Relaxed structures: Im-3m K(100) on Fm-3m NaF(100)

2 cells of K(100) on 5 of NaF(100), with [011] along [01-3]; the film is strained by −4.2% and −4.2% in the plane and +8.0% along its normal. The learned potential PET-MAD placed the film on the substrate, for up to three pairs of terminations. DFT then relaxed up to 6 Å on each side of the interface, with the rest of the substrate held and the rest of the film rigid, and the same atoms of each slab alone.

The interface (F40K10Na40), relaxed in r2SCAN+rVV10:
90
Lattice="3.2144 6.4288 0 -6.4288 3.2144 0 0 0 44.8" pbc="T T F"
Na -1.607 1.605 7.216
F -6.427 3.213 7.18
F -3.212 3.213 7.18
F 0.002 3.213 7.18
Na -4.821 4.819 7.216
Na -1.607 4.819 7.216
Na 1.608 4.819 7.216
F -3.212 6.427 7.18
F 0.002 6.427 7.18
Na -1.607 8.033 7.216
F -1.6 1.611 9.496
Na -6.423 3.217 9.491
Na -3.209 3.217 9.491
Na 0.006 3.217 9.491
F -4.814 4.825 9.496
F -1.6 4.825 9.496
F 1.615 4.825 9.496
Na -3.209 6.432 9.491
Na 0.006 6.432 9.491
F -1.6 8.04 9.496
F 0 0 11.785
Na -1.607 1.607 11.785
F -3.214 3.214 11.785
F 0 3.214 11.785
Na -4.822 4.822 11.785
Na -1.607 4.822 11.785
Na 1.607 4.822 11.785
F -3.214 6.429 11.785
F 0 6.429 11.785
Na -1.607 8.036 11.785
Na 0 0 14.058
F -1.607 1.607 14.058
Na -3.214 3.214 14.058
Na 0 3.214 14.058
F -4.822 4.822 14.058
F -1.607 4.822 14.058
F 1.607 4.822 14.058
Na -3.214 6.429 14.058
Na 0 6.429 14.058
F -1.607 8.036 14.058
F 0 0 16.331
Na -1.607 1.607 16.331
F -3.214 3.214 16.331
F 0 3.214 16.331
Na -4.822 4.822 16.331
Na -1.607 4.822 16.331
Na 1.607 4.822 16.331
F -3.214 6.429 16.331
F 0 6.429 16.331
Na -1.607 8.036 16.331
F -1.607 1.608 18.605
Na -6.424 3.213 18.619
Na -3.217 3.218 18.623
Na 0.002 3.218 18.621
F -4.819 4.825 18.632
F -1.609 4.823 18.634
F 1.611 4.821 18.631
Na -3.213 6.429 18.646
Na -0.002 6.426 18.622
F -1.607 8.034 18.633
Na -1.607 1.609 20.863
F -3.209 3.222 20.91
F 0.007 3.212 20.904
Na -4.813 4.819 20.94
Na -1.602 4.829 20.947
Na 1.605 4.815 20.936
F -0.006 6.433 20.907
Na -1.612 8.041 20.943
F -3.216 9.638 20.9
F -3.211 6.428 20.983
F -1.602 1.611 23.094
Na -3.155 3.221 23.182
Na 0.014 3.158 23.169
Na 3.155 6.422 23.16
Na 0 6.49 23.175
F -4.815 4.761 23.267
F -1.544 4.831 23.291
F 1.554 4.816 23.25
F -1.616 8.094 23.275
Na -3.217 6.43 23.363
K -4.903 3.198 26.237
K -0.137 4.808 26.243
K -1.706 1.583 28.977
K -3.325 6.418 28.99
K -4.926 3.195 31.356
K -0.104 4.803 31.356
K -1.71 1.583 34.216
K -3.317 6.404 34.216
K -4.924 3.194 37.078
K -0.103 4.801 37.078

The strained slab of Im-3m K(100) alone (K10), relaxed in r2SCAN+rVV10:
10
Lattice="3.2144 6.4288 0 -6.4288 3.2144 0 0 0 25.6" pbc="T T F"
K -4.906 3.185 7.179
K -0.084 4.786 7.173
K -1.71 1.576 10.121
K -3.312 6.398 10.121
K -4.934 3.186 12.807
K -0.112 4.793 12.807
K -1.718 1.574 15.668
K -3.326 6.395 15.668
K -4.933 3.185 18.53
K -0.111 4.792 18.53
